Relaxed structures: amorphous Sn48Ga35In17 oxide

A learned potential made each cell by melting and quenching, and DFT then relaxed it at 0 K.

A cell of the glass, with its volume free (Ga12In6O61Sn17), relaxed in r2SCAN+rVV10:
96
Lattice="10.6023 0 0 0 10.6023 0 0 0 10.6023" pbc="T T T"
O 2.173 8.352 0.122
O 4.982 9.032 0.122
O 9.985 3.324 0.208
O 4.791 3.153 0.418
Ga 3.505 9.882 0.727
O 0.145 5.647 0.814
Ga 0.227 0.24 0.919
O 7.491 3.351 0.948
Sn 0.533 7.554 0.993
O 9.058 0.692 1.098
Ga 9.021 4.578 1.145
Sn 2.93 2.63 1.42
O 7.56 8.661 1.366
O 5.949 5.791 1.562
O 4.196 0.968 1.69
In 6.166 1.947 1.712
O 1.281 1.407 1.759
O 2.802 4.612 1.902
O 0.033 9.26 1.987
O 2.933 9.422 2.473
O 8.672 5.676 2.605
Sn 8.438 10.119 2.601
Sn 7.166 7.017 2.787
O 1.227 7.07 2.834
In 4.594 5.034 2.996
O 6.848 0.639 3.191
O 5.397 3.138 3.275
Ga 1.654 5.281 3.252
O 0.2 4.119 3.358
O 2.75 2.428 3.545
Ga 1.517 8.781 3.591
In 3.558 0.461 3.658
In 0.677 2.02 3.705
O 8.212 8.507 3.741
O 8.181 3.094 3.83
O 5.44 6.844 3.82
O 9.653 0.473 3.885
O 3.108 5.674 4.393
Sn 9.102 4.718 4.468
O 1.572 10.573 4.461
Sn 6.571 2.215 4.616
O 8.084 6.351 4.991
O 2.98 8.612 5.143
O 4.969 0.704 5.164
O 0.308 8.216 5.218
Sn 4.24 7.1 5.454
Ga 8.856 7.965 5.458
O 10.571 2.256 5.65
O 0.096 5.239 5.737
Sn 9.267 0.718 5.814
O 7.411 1.207 6.142
O 5.652 3.147 6.157
O 5.857 8.203 6.217
O 8.242 9.525 6.249
Sn 1.796 9.788 6.306
O 8.547 3.791 6.397
Ga 0.656 6.827 6.499
Ga 6.397 9.985 6.492
Ga 4.451 1.618 6.741
O 4.783 5.649 6.718
O 0.017 10.487 6.996
O 2.658 0.811 7.106
Sn 10.43 3.694 7.115
O 2.349 6.422 7.083
Ga 6.923 3.941 7.279
O 9.637 7.557 7.342
O 1.772 3.495 7.597
O 7.245 5.719 7.709
O 5.465 0.362 7.781
Sn 3.396 4.724 7.981
Ga 5.774 6.939 7.953
O 1.387 8.656 7.957
O 4.064 2.81 8.164
O 4.305 8.098 8.152
O 10.235 2.142 8.422
O 10.272 5.132 8.591
Sn 10.06 9.376 8.582
Sn 1.703 1.627 8.793
Sn 8.728 6.474 8.846
O 6.894 3.127 8.974
Sn 2.707 7.507 8.995
O 7.147 7.884 8.951
O 8.393 10.338 9.12
O 4.98 5.528 9.224
In 5.057 1.56 9.498
O 2.307 5.607 9.545
O 0.589 0.054 9.736
O 3.173 0.645 9.945
In 8.575 1.95 9.942
O 9.925 7.874 9.955
Ga 0.761 4.49 10.084
O 1.997 3.048 10.232
Sn 6.836 9.391 10.212
Sn 6.218 4.612 10.496
O 8.018 5.62 10.469
O 6.634 0.801 10.596

A cell of the glass, with its volume free (Ga12In6O61Sn17), relaxed in r2SCAN+rVV10:
96
Lattice="10.6889 0 0 0 10.6889 0 0 0 10.6889" pbc="T T T"
Sn 2.71 0.339 0.103
O 1.245 9.551 0.151
O 6.922 1.77 0.508
O 8.713 7.534 0.49
O 4.617 0.766 0.737
O 7.643 10.119 0.816
Sn 2.097 4.81 0.964
O 0.721 6.403 0.991
Sn 2.012 7.886 1.143
Ga 5.217 2.728 1.285
O 6.327 6.961 1.364
Sn 8.759 1.076 1.467
O 3.407 3.273 1.481
O 3.677 8.908 1.549
O 8.739 3.214 1.61
O 3.28 6.341 1.619
Sn 7.614 8.477 1.946
O 2.274 0.613 2.018
O 10.103 10.517 2.053
Ga 4.748 7.43 2.29
O 1.143 4.146 2.576
O 0.912 8.342 2.783
O 5.886 8.988 2.949
O 5.916 2.935 3.005
In 4.305 10.314 3.01
In 2.4 2.582 3.226
Sn 0.989 10.306 3.213
O 8.031 1.133 3.375
In 7.909 3.269 3.566
O 8.636 8.556 3.592
O 9.536 6.021 3.688
O 3.985 1.425 3.812
O 0.807 1.426 4.03
Ga 0.264 4.847 4.035
O 4.292 6.941 4.085
Ga 10.348 7.715 4.129
O 2.774 9.484 4.377
O 7.015 4.924 4.528
O 9.705 3.493 4.663
In 8.563 10.368 4.695
Ga 5.185 2.425 4.79
O 1.139 6.565 4.881
O 10.637 9.623 4.852
O 4.181 4.007 5.02
O 1.547 3.702 5.098
Ga 8.28 6.196 5.16
Sn 2.795 7.718 5.341
Sn 5.308 5.659 5.375
O 6.67 7.155 5.594
Sn 0.217 2.286 5.752
O 6.899 2.4 5.851
O 9.407 7.6 5.865
O 6.951 10.146 5.996
O 4.679 1.14 6.238
O 9.532 0.839 6.296
Ga 2.714 4.51 6.277
O 1.722 0.912 6.538
O 3.58 6.182 6.464
Ga 0.624 10.1 6.496
O 8.785 5.124 6.664
Ga 7.499 3.864 6.945
O 1.58 8.49 6.927
Sn 6.662 8.49 7.041
Ga 6.357 0.974 7.084
O 5.869 4.711 7.193
In 10.408 6.386 7.172
O 4.688 8.583 7.245
O 1.234 5.026 7.424
O 3.18 3.261 7.642
Sn 3.353 1.167 7.748
O 10.66 2.612 7.783
O 7.829 7.675 8.348
O 10.603 10.138 8.254
Sn 9.331 1.112 8.388
O 7.923 2.809 8.422
O 7.524 0.141 8.47
O 5.212 1.241 8.709
Sn 1.381 3.617 8.872
O 3.053 10.109 8.924
In 4.727 4.524 8.952
Ga 4.303 8.132 9.018
Sn 1.229 8.751 8.964
O 10.623 7.196 9.057
O 5.272 6.502 9.294
O 2.183 1.784 9.512
O 2.862 4.666 9.817
O 2.688 7.601 9.752
O 5.754 8.927 9.92
O 8.35 5.315 9.967
Sn 7.05 6.994 10.058
Sn 6.22 0.161 10.162
O 9.425 1.696 10.29
Sn 7.943 3.396 10.404
O 0.292 4.327 10.379
Ga 10.005 6.142 10.512
O 5.897 3.927 10.592

A cell of the glass, with its volume free (Ga14In6O66Sn18), relaxed in r2SCAN+rVV10:
104
Lattice="10.9577 0 0 0 10.9577 0 0 0 10.9577" pbc="T T T"
Ga 10.673 7.64 0.183
O 1.568 7.838 0.326
O 7.173 6.132 0.389
O 3.444 10.326 0.64
O 0.525 2.466 0.691
O 5.959 3.405 0.935
O 4.427 6.15 1.073
O 5.864 8.709 1.051
Sn 2.251 1.014 1.259
O 9.428 7.964 1.589
Ga 8.379 10.884 1.587
O 8.448 1.804 1.692
Sn 8.728 6.066 1.741
O 9.558 4.179 1.829
Ga 6.233 1.898 1.897
Ga 5.515 4.858 1.911
O 6.585 0.064 1.992
In 2.629 6.972 1.979
O 1.054 5.636 2.144
Sn 4.8 9.998 2.125
Sn 0.628 3.706 2.285
O 4.342 1.185 2.357
O 2.325 2.682 2.506
O 9.758 10.376 2.61
O 1.67 10.834 2.716
O 7.115 5.409 2.84
O 3.556 8.533 2.926
O 4.472 4.154 3.308
O 0.662 8.024 3.282
In 8.796 3.056 3.467
O 10.691 2.115 3.578
O 6.812 2.514 3.613
Sn 9.739 8.62 3.649
Ga 0.23 0.281 3.706
Ga 3.753 2.44 3.73
O 9.302 6.451 3.747
O 5.159 9.921 4.144
O 0.222 4.352 4.255
Sn 0.631 6.304 4.279
O 2.684 6.367 4.313
O 7.772 8.476 4.3
O 5.354 6.667 4.351
Sn 7.382 6.29 4.681
Ga 4.101 5.225 4.76
Sn 4.141 8.276 4.875
O 10.264 10.17 4.989
Ga 6.736 9.904 5.06
O 2.664 3.368 5.226
O 8.121 4.234 5.207
O 1.413 0.906 5.266
O 4.724 1.816 5.309
O 7.565 0.534 5.495
Sn 6.566 2.613 5.566
Sn 0.7 2.805 5.596
O 10.746 7.409 5.697
O 5.168 4.244 6.042
O 2.723 9.173 6.167
O 9.866 2.061 6.259
Sn 9.289 0.073 6.532
O 3.97 6.954 6.502
O 5.843 9.045 6.458
O 6.997 6.438 6.65
Sn 3.689 2.74 6.938
O 0.267 4.376 6.86
Sn 1.919 10.904 6.95
O 8.776 8.886 6.975
In 9.168 3.959 7.219
O 3.698 0.657 7.446
O 7.336 2.852 7.364
Ga 7.128 8.158 7.411
O 1.666 2.119 7.628
Sn 10.408 7.824 7.58
O 0.096 10.297 7.556
O 3.2 4.58 7.741
In 5.117 5.638 7.665
Sn 3.054 8.04 7.884
O 9.368 6.123 7.956
O 1.343 6.992 8.029
Ga 1.468 5.122 8.087
O 8.47 0.13 8.32
O 4.915 2.533 8.594
O 2.502 9.662 8.853
Ga 6.623 3.162 9.116
Ga 4.27 0.859 9.235
O 6.302 5.012 9.174
O 4.305 7.16 9.189
O 7.074 7.687 9.223
O 10.333 1.789 9.37
O 8.627 3.969 9.377
O 10.379 8.498 9.508
Sn 1.191 2.526 9.627
Sn 8.181 5.938 9.558
O 5.484 10.536 9.562
In 10.19 10.625 9.591
Ga 7.198 0.099 9.659
O 1.078 4.457 9.72
O 7.237 1.854 10.237
O 2.899 1.674 10.332
Sn 5.591 7.304 10.741
Ga 2.087 9.484 10.662
O 8.492 10.359 10.819
In 9.182 2.673 10.926
O 9.763 6.044 10.87
O 0.874 10.825 10.89

A cell of the glass, with its volume free (Ga13In7O66Sn18), relaxed in r2SCAN+rVV10:
104
Lattice="10.9759 0 0 0 10.9759 0 0 0 10.9759" pbc="T T T"
O 6.933 4.647 0.12
O 9.73 4.983 0.178
Sn 4.406 9.187 0.165
O 1.302 5.965 0.376
O 8.3 7.075 0.639
O 2.984 7.874 0.6
Sn 7.492 8.844 0.598
Ga 1.11 7.923 0.703
Sn 1.115 0.754 0.809
O 0.554 2.821 0.803
Ga 8.812 1.174 1.121
O 3.539 2.753 1.238
O 3.763 10.709 1.223
Ga 4.694 1.266 1.389
Sn 8.398 4.549 1.524
O 4.016 5.541 1.611
O 5.798 8.273 1.592
O 7.887 10.546 1.623
O 7.676 2.643 1.846
O 10.722 8.53 1.772
O 10.277 0.991 2.194
In 5.71 6.357 2.539
O 1.78 1.207 2.687
Sn 0.204 2.679 2.864
Sn 3.573 3.962 2.887
O 5.593 1.256 2.981
O 7.694 5.679 2.974
O 9.651 3.959 3.068
O 1.548 4.212 3.172
O 5.518 4.056 3.265
Ga 6.791 2.638 3.529
Ga 7.667 10.325 3.452
Sn 10.503 8.195 3.664
O 1.586 7.653 3.788
O 8.563 8.736 3.883
O 8.062 1.006 4.128
O 10.372 6.24 4.158
O 3.374 5.51 4.328
O 6.176 9.856 4.449
O 5.823 6.915 4.526
In 4.76 0.357 4.683
Ga 1.826 0.993 4.668
O 3.4 2.136 4.665
Sn 8.718 5.014 4.673
Sn 1.35 5.646 4.668
O 0.307 2.056 4.764
O 2.876 10.409 4.901
O 7.583 3.354 5.099
O 0.127 9.5 5.169
Sn 2.082 8.638 5.521
In 7.099 8.296 5.56
Sn 4.692 5.909 5.761
O 8.048 6.456 5.962
Sn 7.963 1.108 6.098
O 5.959 1.362 6.2
O 4.709 3.975 6.248
O 1.796 4.202 6.181
O 1.297 6.859 6.231
O 3.813 7.771 6.203
O 9.884 4.674 6.315
Ga 3.108 2.89 6.425
O 8.381 10.054 6.499
In 0.178 3.036 6.724
O 1.867 1.398 6.805
Ga 10.191 9.572 6.82
O 9.626 1.69 6.916
Ga 5.695 2.839 7.333
O 6.027 8.894 7.349
Ga 9.276 6.134 7.375
O 1.667 9.209 7.437
O 10.015 7.871 7.478
O 5.437 6.251 7.589
O 4.046 2.298 8.092
Sn 4.39 7.99 8.164
O 7.607 1.002 8.286
In 0.963 7.23 8.25
O 10.641 10.629 8.354
In 2.175 10.971 8.428
O 6.757 3.667 8.578
In 7.157 9.999 8.589
O 10.648 5.635 8.846
O 10.878 2.869 8.891
O 8.104 6.34 8.879
O 2.866 6.847 8.907
Sn 9.528 1.411 8.955
O 3.791 9.661 9.169
Sn 6.292 5.618 9.328
O 2.272 4.216 9.721
O 8.63 9.303 9.917
Sn 3.624 2.8 10.035
O 4.635 4.625 9.966
O 5.235 7.29 10.01
O 2.276 1.264 10.106
O 10.907 7.883 10.111
Ga 10.466 9.709 10.052
Ga 9.443 6.632 10.202
Ga 6.808 2.916 10.338
Sn 0.408 4.26 10.322
O 8.469 2.219 10.522
O 6.171 9.907 10.465
O 10.159 0.494 10.708
O 5.372 1.823 10.655
Sn 3.253 5.966 10.726
O 1.206 9.9 10.933

A cell of the glass, with its volume free (Ga12In6O61Sn17), relaxed in r2SCAN+rVV10:
96
Lattice="10.6392 0 0 0 10.6392 0 0 0 10.6392" pbc="T T T"
O 7.504 5.782 0.007
O 9.954 6.896 0.046
O 9.507 9.643 0.017
In 5.92 7.071 0.485
Sn 2.704 1.736 0.592
O 7.649 1.015 0.676
O 1.928 5.965 0.653
Ga 0.443 10.256 0.686
Ga 8.991 5.718 1.096
O 1.702 8.958 1.076
O 3.832 0.214 1.196
O 5.973 3.633 1.345
O 10.126 4.224 1.329
O 4.194 8.159 1.295
Sn 7.929 9.787 1.327
O 0.821 1.257 1.566
O 7.536 7.938 1.836
O 3.173 3.143 1.951
In 1.42 4.306 2.113
Sn 2.259 7.331 2.168
In 6.658 1.967 2.35
O 5.746 6.167 2.438
O 9.59 10.14 2.561
O 6.331 10.491 2.6
Sn 4.647 4.507 2.737
Sn 4.496 9.578 2.71
O 8.62 5.693 2.875
O 2.872 5.543 3.007
O 0.458 7.244 2.966
O 8.557 2.257 3.234
Sn 10.372 1.279 3.304
Sn 7.271 7.037 3.61
Ga 10.472 8.753 3.721
O 5.2 2.829 3.789
O 0.424 3.239 3.797
O 3.19 8.247 3.796
O 1.061 10.382 3.911
In 8.955 4.217 4.247
O 5.76 8.402 4.216
O 4.107 0.028 4.359
O 8.628 8.382 4.365
O 4.795 5.343 4.748
Ga 2.354 0.129 5.162
O 7.544 5.85 5.202
O 2.447 2.036 5.259
Ga 4.274 2.441 5.322
Sn 4.321 7.297 5.313
O 10.049 1.357 5.37
O 7.399 3.244 5.443
Ga 5.72 10.167 5.385
O 7.591 10.599 5.542
O 0.086 8.504 5.622
Ga 0.708 2.773 5.736
Ga 8.231 1.669 5.874
O 10.128 4.218 6.09
Sn 6.184 4.756 6.227
Sn 8.895 9.137 6.218
O 5.178 1.109 6.288
O 2.784 7.164 6.586
O 5.075 8.962 6.608
O 4.664 3.466 6.896
O 1.997 10.254 6.933
O 5.254 6.399 6.998
Sn 1.294 8.367 7.207
O 8.722 2.191 7.58
O 1.103 2.328 7.582
O 7.749 8.257 7.583
Sn 9.068 4.162 7.825
O 10.088 9.857 7.834
O 7.287 4.906 7.922
O 10.515 7.146 8.062
O 6.964 0.333 8.194
Sn 4.98 1.645 8.205
Ga 0.595 0.657 8.335
Sn 6.035 9.192 8.396
O 2.338 5.181 8.468
Sn 3.94 6.343 8.466
Ga 2.059 3.404 8.757
O 10.607 4.487 9.035
O 4.539 10.479 8.987
O 2.203 7.828 9.053
O 3.477 2.341 9.343
In 9 8.16 9.298
Sn 8.018 1.508 9.404
O 6.232 2.582 9.359
O 4.791 7.916 9.357
Sn 0.895 6.257 9.614
O 10.052 1.422 9.709
O 1.681 0.2 9.874
O 8.438 3.46 9.927
O 4.949 5.37 9.942
Ga 6.495 4.252 10.188
O 7.058 8.836 10.173
In 3.264 9.334 10.236
Ga 10.231 3.145 10.475
O 1.476 3.191 10.534

A cell of the glass, with its volume free (Ga14In6O66Sn18), relaxed in r2SCAN+rVV10:
104
Lattice="10.8549 0 0 0 10.8549 0 0 0 10.8549" pbc="T T T"
O 1.157 8.441 0.146
O 3.694 4.07 0.25
In 0.434 6.489 0.308
O 9.821 9.894 0.29
Sn 3.096 8.335 0.607
O 5.14 8.069 0.877
O 2.184 1.924 1.019
Sn 4.294 2.338 1.144
O 6.367 2.958 1.144
O 9.048 3.822 1.308
O 1.013 4.866 1.529
Ga 10.841 3.293 1.617
O 9.939 7.316 1.568
Sn 1.281 0.192 1.703
O 3.044 10.047 1.666
Ga 7.107 1.182 1.755
Sn 2.974 5.297 1.858
O 7.445 5.994 1.87
Ga 9.486 9.147 1.976
O 7.912 10.424 2.195
O 10.603 1.479 2.284
O 2.434 7.249 2.33
O 5.253 1.016 2.375
Sn 7.407 4.052 2.524
O 4.801 5.823 2.468
Sn 6.158 7.381 2.482
O 3.448 3.415 2.655
O 0.3 9.639 2.812
Ga 9.076 6.534 2.986
O 8.233 8.213 3.212
O 7.936 2.14 3.256
O 5.733 9.069 3.449
In 4.201 10.416 3.425
O 2.216 0.996 3.698
O 0.329 3.467 3.827
O 5.886 3.746 3.89
O 8.643 4.941 3.888
In 1.29 7.896 4.006
Ga 7.411 9.865 3.953
Sn 9.736 1.696 4.146
O 10.604 6.515 4.185
Sn 2.373 3.015 4.277
O 2.97 5.092 4.342
Ga 4.896 5.251 4.306
O 6.23 6.611 4.398
O 2.804 9.346 4.586
O 9.015 10.741 4.694
O 5.99 0.379 4.938
Ga 10.172 4.811 4.901
Ga 5.775 2.256 4.976
Sn 1.603 10.744 5.348
O 3.946 2.289 5.453
O 0.356 1.384 5.738
O 9.348 2.968 5.711
O 0.267 9.313 5.696
O 7.402 9.019 5.773
O 1.894 7.096 6.016
O 1.965 3.648 6.17
Ga 2.801 5.455 6.238
O 4.696 5.679 6.251
Sn 6.204 7.214 6.264
O 6.66 3.033 6.409
Sn 9.312 9.645 6.498
O 4.854 8.818 6.648
O 10.629 5.015 6.725
Sn 6.144 10.393 6.848
O 2.658 0.201 7.003
O 7.41 5.685 6.95
O 7.988 0.384 7.097
Ga 8.182 2.237 7.115
Sn 0.297 3.01 7.116
O 9.507 7.628 7.093
Ga 3.526 2.008 7.348
Sn 0.512 6.844 7.491
O 5.081 0.998 7.7
In 3.072 9.108 7.685
Sn 6.263 4.379 7.999
O 6.898 7.923 7.998
O 2.186 5.619 8.077
O 4.336 3.614 8.183
O 9.635 2.498 8.28
O 1.187 8.594 8.281
O 1.866 2.426 8.404
O 9.701 9.956 8.549
Sn 8.435 6.711 8.646
O 7.059 2.632 8.855
O 5.273 5.945 9.08
O 6.428 10.203 9.063
O 10.394 6.393 9.267
Ga 5.96 1.199 9.433
O 7.846 4.963 9.399
Sn 3.533 5.064 9.415
O 3.821 8.743 9.569
In 5.76 8.001 9.735
Ga 0.336 9.518 9.724
Sn 8.243 10.042 9.973
Ga 1.448 1.925 10.124
In 8.728 3.165 10.173
O 4.424 1.337 10.331
O 7.891 8.04 10.271
O 1.217 0.129 10.404
O 10.847 2.939 10.603
O 7.631 0.996 10.728
O 2.732 6.343 10.809
